Relaxed structures from a DFT study of Pt(CH2)(CH3)2Cp adsorbed on Si-terminated PtSi(011) (axes b < a < c)

They can include metastable forms and reference structures, such as a clean host or a free molecule. Learned potentials proposed many of the starting structures, and made any amorphous part.

A slab (C8H13Pt49Si48), relaxed in rev-vdW-DF2 with the first 48 atoms held:
118
Lattice="13.2958 0 0 -5.9615 11.8844 0 0 0 27.5" pbc="T T F"
Si 6.135 1.099 6
Si 12.101 1.52 6
Si 1.321 4.07 6
Si 7.286 4.491 6
Si -3.494 7.041 6
Si 2.472 7.462 6
Si 4.988 10.012 6
Si -2.342 10.433 6
Pt 3.877 0.831 6.859
Pt 8.06 2.352 6.859
Pt -0.938 3.802 6.859
Pt 3.245 5.323 6.859
Pt 7.544 6.773 6.859
Pt -1.569 8.294 6.859
Pt 2.729 9.744 6.859
Pt 6.912 11.265 6.859
Pt 10.164 0.376 7.21
Pt 1.167 1.826 7.21
Pt 5.35 3.347 7.21
Pt 9.648 4.797 7.21
Pt 0.535 6.318 7.21
Pt 4.834 7.768 7.21
Pt -4.279 9.289 7.21
Pt 0.019 10.739 7.21
Si 7.906 0.108 8.069
Si 10.422 2.658 8.069
Si 3.091 3.079 8.069
Si 5.607 5.629 8.069
Si -1.723 6.051 8.069
Si 0.793 8.601 8.069
Si 6.758 9.022 8.069
Si -4.021 11.572 8.069
Si 4.608 0.151 9.099
Si 7.124 2.701 9.099
Si -0.206 3.122 9.099
Si 2.31 5.672 9.099
Si 8.275 6.093 9.099
Si -2.505 8.643 9.099
Si 3.461 9.065 9.099
Si 5.977 11.615 9.099
Pt 0.567 0.984 9.958
Pt 4.866 2.433 9.958
Pt 9.049 3.955 9.958
Pt 0.051 5.405 9.958
Pt 4.234 6.926 9.958
Pt 8.533 8.376 9.958
Pt -0.58 9.897 9.958
Pt 3.719 11.347 9.958
Pt 1.558 7.92 10.237
Pt 6.947 0.471 10.274
Pt 11.174 1.966 10.262
Pt 2.136 3.44 10.26
Pt 6.363 4.938 10.262
Pt -2.687 6.397 10.251
Pt 5.803 9.383 10.264
Pt -3.269 10.883 10.254
Si 2.846 1.298 11.123
Si 8.944 1.64 11.126
Si -1.965 4.26 11.13
Si 4.133 4.603 11.117
Si 6.511 7.241 11.111
Si -0.71 7.604 11.072
Si 1.699 10.219 11.119
Si 7.792 10.558 11.108
Si -0.431 1.237 12.292
Si 5.545 1.62 12.3
Si 8.062 4.178 12.298
Si 0.729 4.597 12.302
Si 3.247 7.163 12.272
Si 9.193 7.556 12.281
Si -1.578 10.136 12.304
Si 4.382 10.574 12.28
Pt 0.905 6.924 12.899
Pt 5.729 3.939 13.037
Pt 5.201 8.378 13.042
Pt -3.921 9.883 13.01
Pt 10.55 0.991 13.051
Pt 1.556 2.42 13.056
Pt 10.052 5.362 13.08
Pt 0.395 11.298 13.097
Pt 3.578 0.417 13.202
Pt 7.836 1.877 13.213
Pt -1.212 3.421 13.227
Pt 3.034 4.868 13.197
Pt 7.239 6.351 13.184
Pt -1.812 7.844 13.164
Pt 2.446 9.352 13.199
Pt 6.679 10.823 13.186
Si 9.784 3.13 14.148
Si 7.457 8.665 14.111
Si 0.201 8.974 14.148
Si 1.297 0.151 14.166
Si 3.828 2.715 14.169
Si -0.942 5.784 14.193
Si 4.967 6.11 14.161
Si 2.691 11.622 14.171
H 9.106 6.823 15.461
C -0.502 6.093 15.941
H -1.738 10.851 15.861
H 0.548 5.832 16.141
Pt -0.775 8.306 16.091
H 1.88 7.67 16.258
C 9.674 6.995 16.37
H -3.31 9.208 16.374
H -0.033 10.946 16.374
C -0.974 10.391 16.505
H -1.161 5.589 16.661
C -2.952 8.236 16.717
H 1.649 9.395 16.709
C 1.223 8.385 16.769
H 9.542 5.029 17.379
C 9.884 6.064 17.382
H -1.29 10.487 17.555
H 1.098 8.094 17.823
C -2.337 8.004 18.004
C -2.616 6.672 18.381
H -1.922 8.762 18.663
H -2.259 6.189 19.29

A slab (C8H13Pt49Si48), relaxed in rev-vdW-DF2 with the first 48 atoms held:
118
Lattice="13.2958 0 0 -5.9615 11.8844 0 0 0 27.5" pbc="T T F"
Si 6.135 1.099 6
Si 12.101 1.52 6
Si 1.321 4.07 6
Si 7.286 4.491 6
Si -3.494 7.041 6
Si 2.472 7.462 6
Si 4.988 10.012 6
Si -2.342 10.433 6
Pt 3.877 0.831 6.859
Pt 8.06 2.352 6.859
Pt -0.938 3.802 6.859
Pt 3.245 5.323 6.859
Pt 7.544 6.773 6.859
Pt -1.569 8.294 6.859
Pt 2.729 9.744 6.859
Pt 6.912 11.265 6.859
Pt 10.164 0.376 7.21
Pt 1.167 1.826 7.21
Pt 5.35 3.347 7.21
Pt 9.648 4.797 7.21
Pt 0.535 6.318 7.21
Pt 4.834 7.768 7.21
Pt -4.279 9.289 7.21
Pt 0.019 10.739 7.21
Si 7.906 0.108 8.069
Si 10.422 2.658 8.069
Si 3.091 3.079 8.069
Si 5.607 5.629 8.069
Si -1.723 6.051 8.069
Si 0.793 8.601 8.069
Si 6.758 9.022 8.069
Si -4.021 11.572 8.069
Si 4.608 0.151 9.099
Si 7.124 2.701 9.099
Si -0.206 3.122 9.099
Si 2.31 5.672 9.099
Si 8.275 6.093 9.099
Si -2.505 8.643 9.099
Si 3.461 9.065 9.099
Si 5.977 11.615 9.099
Pt 0.567 0.984 9.958
Pt 4.866 2.433 9.958
Pt 9.049 3.955 9.958
Pt 0.051 5.405 9.958
Pt 4.234 6.926 9.958
Pt 8.533 8.376 9.958
Pt -0.58 9.897 9.958
Pt 3.719 11.347 9.958
Pt 2.126 3.441 10.246
Pt 6.956 0.47 10.265
Pt 11.173 1.976 10.268
Pt 6.372 4.938 10.278
Pt -2.685 6.411 10.256
Pt 1.548 7.908 10.303
Pt 5.799 9.391 10.254
Pt -3.276 10.886 10.258
Si 2.835 1.307 11.121
Si 8.937 1.647 11.126
Si -1.98 4.276 11.134
Si 4.129 4.601 11.065
Si 6.526 7.25 11.104
Si -0.694 7.58 11.086
Si 7.785 10.563 11.121
Si 1.717 10.213 11.157
Si -0.46 1.248 12.298
Si 5.505 1.668 12.286
Si 8.019 4.213 12.295
Si 0.67 4.66 12.3
Si 3.185 7.205 12.263
Si 9.178 7.614 12.272
Si -1.617 10.167 12.265
Si 4.356 10.589 12.302
Pt 1.516 2.458 13.029
Pt 9.989 5.421 13.038
Pt 5.184 8.386 12.996
Pt -3.925 9.917 13.049
Pt 0.386 11.36 13.024
Pt 10.512 1.016 13.051
Pt 5.692 3.967 13.117
Pt 3.011 4.882 13.115
Pt -1.811 7.846 13.144
Pt 3.55 0.441 13.208
Pt 7.805 1.933 13.202
Pt -1.261 3.429 13.228
Pt 7.244 6.403 13.216
Pt 0.906 6.952 13.184
Pt 6.663 10.825 13.197
Pt 2.436 9.357 13.311
Si 3.791 2.719 14.141
Si 4.969 6.141 14.055
Si 0.077 9.16 14.092
Si 1.267 0.194 14.174
Si 9.749 3.177 14.194
Si -1.04 5.72 14.206
Si 7.469 8.682 14.155
Si 2.649 11.673 14.169
H 2.335 5.946 15.298
C 4.485 6.493 15.92
C -0.071 9.104 15.931
Pt 1.377 7.615 15.97
H 4.626 7.584 15.975
C 3.101 5.963 16.12
H -1.018 8.725 16.341
H 0.251 10.012 16.459
C 5.313 5.702 16.844
H 2.973 9.434 16.823
C 3.184 4.888 16.987
H 6.378 5.87 16.998
H 2.363 4.215 17.234
H 0.09 5.812 17.282
C 4.535 4.744 17.445
C 2.402 8.697 17.407
C 0.519 6.756 17.65
H -0.272 7.412 18.034
H 3.067 8.026 17.964
H 4.882 3.983 18.141
H 1.708 9.2 18.091
H 1.272 6.567 18.424

A slab (C8H13Pt49Si48), relaxed in rev-vdW-DF2 with the first 48 atoms held:
118
Lattice="13.2958 0 0 -5.9615 11.8844 0 0 0 27.5" pbc="T T F"
Si 6.135 1.099 6
Si 12.101 1.52 6
Si 1.321 4.07 6
Si 7.286 4.491 6
Si -3.494 7.041 6
Si 2.472 7.462 6
Si 4.988 10.012 6
Si -2.342 10.433 6
Pt 3.877 0.831 6.859
Pt 8.06 2.352 6.859
Pt -0.938 3.802 6.859
Pt 3.245 5.323 6.859
Pt 7.544 6.773 6.859
Pt -1.569 8.294 6.859
Pt 2.729 9.744 6.859
Pt 6.912 11.265 6.859
Pt 10.164 0.376 7.21
Pt 1.167 1.826 7.21
Pt 5.35 3.347 7.21
Pt 9.648 4.797 7.21
Pt 0.535 6.318 7.21
Pt 4.834 7.768 7.21
Pt -4.279 9.289 7.21
Pt 0.019 10.739 7.21
Si 7.906 0.108 8.069
Si 10.422 2.658 8.069
Si 3.091 3.079 8.069
Si 5.607 5.629 8.069
Si -1.723 6.051 8.069
Si 0.793 8.601 8.069
Si 6.758 9.022 8.069
Si -4.021 11.572 8.069
Si 4.608 0.151 9.099
Si 7.124 2.701 9.099
Si -0.206 3.122 9.099
Si 2.31 5.672 9.099
Si 8.275 6.093 9.099
Si -2.505 8.643 9.099
Si 3.461 9.065 9.099
Si 5.977 11.615 9.099
Pt 0.567 0.984 9.958
Pt 4.866 2.433 9.958
Pt 9.049 3.955 9.958
Pt 0.051 5.405 9.958
Pt 4.234 6.926 9.958
Pt 8.533 8.376 9.958
Pt -0.58 9.897 9.958
Pt 3.719 11.347 9.958
Pt 6.955 0.481 10.247
Pt 1.536 7.893 10.24
Pt 11.175 1.965 10.275
Pt 2.135 3.444 10.262
Pt 6.356 4.939 10.266
Pt -2.682 6.412 10.26
Pt 5.807 9.387 10.251
Pt -3.269 10.881 10.259
Si 2.838 1.301 11.118
Si 8.943 1.649 11.114
Si -1.973 4.274 11.127
Si 4.123 4.612 11.121
Si 6.519 7.241 11.109
Si -0.701 7.585 11.113
Si 1.722 10.197 11.086
Si 7.796 10.553 11.119
Si -0.454 1.227 12.297
Si 5.525 1.655 12.278
Si 8.052 4.201 12.284
Si 0.694 4.619 12.292
Si 3.206 7.168 12.286
Si 9.196 7.594 12.291
Si -1.598 10.14 12.307
Si 4.394 10.564 12.287
Pt 0.392 11.336 12.943
Pt 1.531 2.437 13.036
Pt 5.72 3.955 13.043
Pt 10.019 5.413 13.046
Pt 5.213 8.359 12.994
Pt 10.511 0.965 13.098
Pt 0.869 6.934 13.058
Pt -3.916 9.901 13.054
Pt 3.567 0.438 13.201
Pt 7.84 1.921 13.195
Pt -1.259 3.39 13.21
Pt 2.997 4.886 13.196
Pt 7.243 6.368 13.197
Pt -1.793 7.863 13.203
Pt 2.444 9.349 13.185
Pt 6.688 10.816 13.201
Si -1.01 5.693 14.141
Si 4.955 6.108 14.127
Si 2.606 11.636 14.123
Si 1.291 0.182 14.171
Si 3.796 2.739 14.152
Si 9.759 3.164 14.178
Si 7.468 8.658 14.163
Si 0.192 9.135 14.165
H 5.001 10.673 15.716
H 2.515 7.672 15.806
H 5.705 1.272 15.878
H 4.143 8.435 15.926
C 0.293 9.446 15.963
Pt 2.274 10.417 16.025
C 3.099 8.482 16.259
H -0.476 10.131 16.348
C 4.278 11.062 16.446
H 10.354 0.269 16.515
H 0.31 8.512 16.546
H 8.296 1.242 16.617
C 6.135 0.74 16.725
C 7.551 0.499 16.911
H 3.051 8.407 17.36
H 4.495 10.613 17.427
C 5.436 0.139 17.76
H 4.353 0.116 17.869
C 1.702 11.615 18.149
C 0.409 11.394 18.634
H 2.626 11.422 18.688
H 0.156 10.819 19.523

A slab (C8H13Pt49Si48), relaxed in rev-vdW-DF2 with the first 48 atoms held:
118
Lattice="13.2958 0 0 -5.9615 11.8844 0 0 0 27.5" pbc="T T F"
Si 6.135 1.099 6
Si 12.101 1.52 6
Si 1.321 4.07 6
Si 7.286 4.491 6
Si -3.494 7.041 6
Si 2.472 7.462 6
Si 4.988 10.012 6
Si -2.342 10.433 6
Pt 3.877 0.831 6.859
Pt 8.06 2.352 6.859
Pt -0.938 3.802 6.859
Pt 3.245 5.323 6.859
Pt 7.544 6.773 6.859
Pt -1.569 8.294 6.859
Pt 2.729 9.744 6.859
Pt 6.912 11.265 6.859
Pt 10.164 0.376 7.21
Pt 1.167 1.826 7.21
Pt 5.35 3.347 7.21
Pt 9.648 4.797 7.21
Pt 0.535 6.318 7.21
Pt 4.834 7.768 7.21
Pt -4.279 9.289 7.21
Pt 0.019 10.739 7.21
Si 7.906 0.108 8.069
Si 10.422 2.658 8.069
Si 3.091 3.079 8.069
Si 5.607 5.629 8.069
Si -1.723 6.051 8.069
Si 0.793 8.601 8.069
Si 6.758 9.022 8.069
Si -4.021 11.572 8.069
Si 4.608 0.151 9.099
Si 7.124 2.701 9.099
Si -0.206 3.122 9.099
Si 2.31 5.672 9.099
Si 8.275 6.093 9.099
Si -2.505 8.643 9.099
Si 3.461 9.065 9.099
Si 5.977 11.615 9.099
Pt 0.567 0.984 9.958
Pt 4.866 2.433 9.958
Pt 9.049 3.955 9.958
Pt 0.051 5.405 9.958
Pt 4.234 6.926 9.958
Pt 8.533 8.376 9.958
Pt -0.58 9.897 9.958
Pt 3.719 11.347 9.958
Pt 2.142 3.456 10.212
Pt 6.953 0.471 10.259
Pt 11.181 1.964 10.254
Pt 6.361 4.937 10.279
Pt -2.682 6.41 10.258
Pt 1.543 7.905 10.264
Pt 5.807 9.377 10.254
Pt -3.272 10.881 10.305
Si 2.82 1.309 11.103
Si 8.946 1.643 11.114
Si -1.978 4.262 11.11
Si 4.129 4.607 11.121
Si 6.511 7.242 11.131
Si -0.692 7.579 11.108
Si 1.698 10.209 11.107
Si 7.784 10.59 11.143
Si -1.61 10.112 12.25
Si 5.507 1.625 12.294
Si 7.998 4.193 12.305
Si 0.696 4.623 12.279
Si 3.219 7.15 12.274
Si 9.174 7.598 12.306
Si 4.362 10.543 12.272
Si -0.377 1.162 12.453
Pt 1.545 2.478 12.881
Pt 10.511 0.981 13.03
Pt 9.993 5.394 13.031
Pt 0.895 6.91 13.043
Pt 5.172 8.335 13.047
Pt 0.388 11.307 13.013
Pt 5.675 3.901 13.112
Pt -3.951 9.891 13.135
Pt 6.597 10.781 13.14
Pt 3.587 0.416 13.159
Pt 7.813 1.89 13.19
Pt -1.269 3.384 13.187
Pt 3.032 4.89 13.198
Pt 7.221 6.368 13.223
Pt -1.814 7.834 13.18
Pt 2.422 9.321 13.188
Si -1.026 5.667 14.134
Si 7.426 8.706 14.13
Si 0.145 9.059 14.125
Si 2.654 11.617 14.14
Si 3.626 2.665 14.165
Si 9.755 3.132 14.153
Si 4.94 6.101 14.162
Si -3.533 11.397 15.098
H 0.665 1.202 15.544
H 5.432 0.135 15.831
H 1.026 3.441 15.894
H -1.845 9.717 15.863
C 1.455 0.674 16.089
Pt 3.247 1.988 16.339
H 2.388 4.532 16.319
C -2.243 10.61 16.369
C 1.911 3.565 16.527
H 4.706 4.3 16.469
C -1.323 11.764 16.533
H 5.783 2.899 16.735
C 4.781 3.309 16.94
H 1.117 0.356 17.083
H 1.624 3.509 17.591
C -2.874 10.448 17.681
C 4.472 0.381 17.826
H -3.613 9.681 17.91
H 4.656 3.436 18.028
H 5.095 1.142 18.29
C -2.46 11.45 18.519
H -2.805 11.624 19.537

A slab (C8H13Pt49Si48), relaxed in rev-vdW-DF2 with the first 48 atoms held:
118
Lattice="13.2958 0 0 -5.9615 11.8844 0 0 0 27.5" pbc="T T F"
Si 6.135 1.099 6
Si 12.101 1.52 6
Si 1.321 4.07 6
Si 7.286 4.491 6
Si -3.494 7.041 6
Si 2.472 7.462 6
Si 4.988 10.012 6
Si -2.342 10.433 6
Pt 3.877 0.831 6.859
Pt 8.06 2.352 6.859
Pt -0.938 3.802 6.859
Pt 3.245 5.323 6.859
Pt 7.544 6.773 6.859
Pt -1.569 8.294 6.859
Pt 2.729 9.744 6.859
Pt 6.912 11.265 6.859
Pt 10.164 0.376 7.21
Pt 1.167 1.826 7.21
Pt 5.35 3.347 7.21
Pt 9.648 4.797 7.21
Pt 0.535 6.318 7.21
Pt 4.834 7.768 7.21
Pt -4.279 9.289 7.21
Pt 0.019 10.739 7.21
Si 7.906 0.108 8.069
Si 10.422 2.658 8.069
Si 3.091 3.079 8.069
Si 5.607 5.629 8.069
Si -1.723 6.051 8.069
Si 0.793 8.601 8.069
Si 6.758 9.022 8.069
Si -4.021 11.572 8.069
Si 4.608 0.151 9.099
Si 7.124 2.701 9.099
Si -0.206 3.122 9.099
Si 2.31 5.672 9.099
Si 8.275 6.093 9.099
Si -2.505 8.643 9.099
Si 3.461 9.065 9.099
Si 5.977 11.615 9.099
Pt 0.567 0.984 9.958
Pt 4.866 2.433 9.958
Pt 9.049 3.955 9.958
Pt 0.051 5.405 9.958
Pt 4.234 6.926 9.958
Pt 8.533 8.376 9.958
Pt -0.58 9.897 9.958
Pt 3.719 11.347 9.958
Pt 6.354 4.923 10.241
Pt 6.95 0.473 10.264
Pt 11.171 1.969 10.266
Pt 2.131 3.44 10.257
Pt -2.675 6.416 10.251
Pt 1.545 7.91 10.26
Pt 5.806 9.39 10.252
Pt -3.267 10.878 10.274
Si 2.843 1.302 11.124
Si 8.937 1.643 11.121
Si -1.966 4.271 11.111
Si 4.114 4.613 11.107
Si 6.539 7.226 11.091
Si -0.687 7.582 11.121
Si 1.692 10.214 11.122
Si 7.796 10.561 11.107
Si -0.43 1.231 12.284
Si 5.516 1.644 12.29
Si 8.022 4.2 12.29
Si 0.71 4.623 12.291
Si 3.212 7.168 12.302
Si 9.205 7.595 12.289
Si -1.597 10.14 12.297
Si 4.376 10.567 12.276
Pt 10.537 0.983 13.043
Pt 1.539 2.441 13.042
Pt 10.023 5.393 13
Pt 5.197 8.362 12.956
Pt 0.391 11.346 13.039
Pt 5.688 3.96 13.052
Pt 0.897 6.93 13.053
Pt -3.931 9.881 13.095
Pt 3.562 0.418 13.205
Pt 7.818 1.912 13.199
Pt -1.242 3.398 13.199
Pt 3.02 4.885 13.195
Pt 7.253 6.387 13.196
Pt -1.796 7.846 13.203
Pt 2.423 9.352 13.207
Pt 6.691 10.83 13.182
Si 3.807 2.719 14.138
Si 9.77 3.138 14.136
Si 7.422 8.676 14.14
Si 1.291 0.191 14.174
Si -1.016 5.688 14.166
Si 4.998 6.148 14.154
Si 0.143 9.095 14.172
Si 2.665 11.647 14.163
H -3.591 7.902 15.726
H 7.422 4.744 15.816
H 8.998 5.61 15.911
C 5.072 6.371 15.971
Pt 6.988 7.449 16.029
H 4.778 9.106 16.208
H 6.299 11.307 16.166
C 7.961 5.587 16.265
H 4.256 6.971 16.399
H 5.144 5.403 16.491
C 8.954 8.235 16.455
H -4.313 9.329 16.547
C 5.702 9.228 16.775
C 6.38 10.493 16.885
H 7.938 5.506 17.365
H 9.183 7.784 17.43
C 6.049 8.479 17.973
C 7.137 10.501 18.057
H 5.515 7.609 18.35
H -5.503 11.306 18.385
C 6.946 9.271 18.725
H 7.43 8.967 19.651

A slab (C8H13Pt49Si48), relaxed in rev-vdW-DF2 with the first 48 atoms held:
118
Lattice="13.2958 0 0 -5.9615 11.8844 0 0 0 27.5" pbc="T T F"
Si 6.135 1.099 6
Si 12.101 1.52 6
Si 1.321 4.07 6
Si 7.286 4.491 6
Si -3.494 7.041 6
Si 2.472 7.462 6
Si 4.988 10.012 6
Si -2.342 10.433 6
Pt 3.877 0.831 6.859
Pt 8.06 2.352 6.859
Pt -0.938 3.802 6.859
Pt 3.245 5.323 6.859
Pt 7.544 6.773 6.859
Pt -1.569 8.294 6.859
Pt 2.729 9.744 6.859
Pt 6.912 11.265 6.859
Pt 10.164 0.376 7.21
Pt 1.167 1.826 7.21
Pt 5.35 3.347 7.21
Pt 9.648 4.797 7.21
Pt 0.535 6.318 7.21
Pt 4.834 7.768 7.21
Pt -4.279 9.289 7.21
Pt 0.019 10.739 7.21
Si 7.906 0.108 8.069
Si 10.422 2.658 8.069
Si 3.091 3.079 8.069
Si 5.607 5.629 8.069
Si -1.723 6.051 8.069
Si 0.793 8.601 8.069
Si 6.758 9.022 8.069
Si -4.021 11.572 8.069
Si 4.608 0.151 9.099
Si 7.124 2.701 9.099
Si -0.206 3.122 9.099
Si 2.31 5.672 9.099
Si 8.275 6.093 9.099
Si -2.505 8.643 9.099
Si 3.461 9.065 9.099
Si 5.977 11.615 9.099
Pt 0.567 0.984 9.958
Pt 4.866 2.433 9.958
Pt 9.049 3.955 9.958
Pt 0.051 5.405 9.958
Pt 4.234 6.926 9.958
Pt 8.533 8.376 9.958
Pt -0.58 9.897 9.958
Pt 3.719 11.347 9.958
Pt 11.194 1.959 10.234
Pt 6.949 0.463 10.275
Pt 2.138 3.438 10.261
Pt 6.356 4.941 10.262
Pt -2.69 6.423 10.275
Pt 1.544 7.909 10.283
Pt 5.8 9.386 10.26
Pt -3.265 10.878 10.262
Si 8.954 1.641 11.043
Si -1.958 4.272 11.048
Si 2.847 1.294 11.118
Si 4.118 4.616 11.119
Si 6.505 7.245 11.121
Si -0.692 7.592 11.137
Si 7.804 10.542 11.11
Si 1.694 10.208 11.151
Si -0.427 1.197 12.272
Si 5.511 1.62 12.271
Si 8.023 4.197 12.26
Si 0.708 4.604 12.294
Si 3.216 7.178 12.298
Si 9.219 7.568 12.287
Si -1.536 10.112 12.308
Si 4.38 10.556 12.32
Pt 10.509 0.989 12.982
Pt 1.537 2.424 13.037
Pt 5.702 3.945 13.025
Pt -3.87 9.865 13.039
Pt 7.81 1.896 13.081
Pt -1.284 3.385 13.117
Pt 10.002 5.365 13.06
Pt 0.898 6.897 13.087
Pt 5.202 8.366 13.059
Pt 0.42 11.319 13.14
Pt 3.599 0.402 13.191
Pt 3.008 4.872 13.21
Pt 7.243 6.369 13.198
Pt 6.701 10.788 13.186
Pt -1.772 7.822 13.26
Pt 2.443 9.368 13.268
Si 1.326 0.148 14.121
Si -1.058 5.628 14.119
Si 3.802 2.706 14.167
Si 9.704 3.126 14.15
Si 4.96 6.1 14.162
Si 7.502 8.646 14.169
Si 0.151 9.075 14.182
Si 2.7 11.758 14.198
H 7.772 3.515 15.601
C 8.84 3.619 15.843
H 0.059 2.926 15.893
H 5.847 11.428 15.877
C 9.168 0.254 15.989
H 9.109 4.663 16.04
C -0.742 5.061 15.962
Pt 10.544 1.867 16.118
H 0.293 5.442 16.111
C -0.703 3.592 16.296
H -0.35 0.826 16.385
C 11.93 0.424 16.522
H 8.258 0.55 16.541
H 3.64 11.259 16.489
H 8.969 3.064 16.808
C -1.675 5.622 16.983
H -1.973 6.67 17.013
C -1.468 3.37 17.442
H 11.786 0.125 17.575
C -2.087 4.642 17.824
H 11.989 2.556 18.15
H 10.53 4.766 18.667
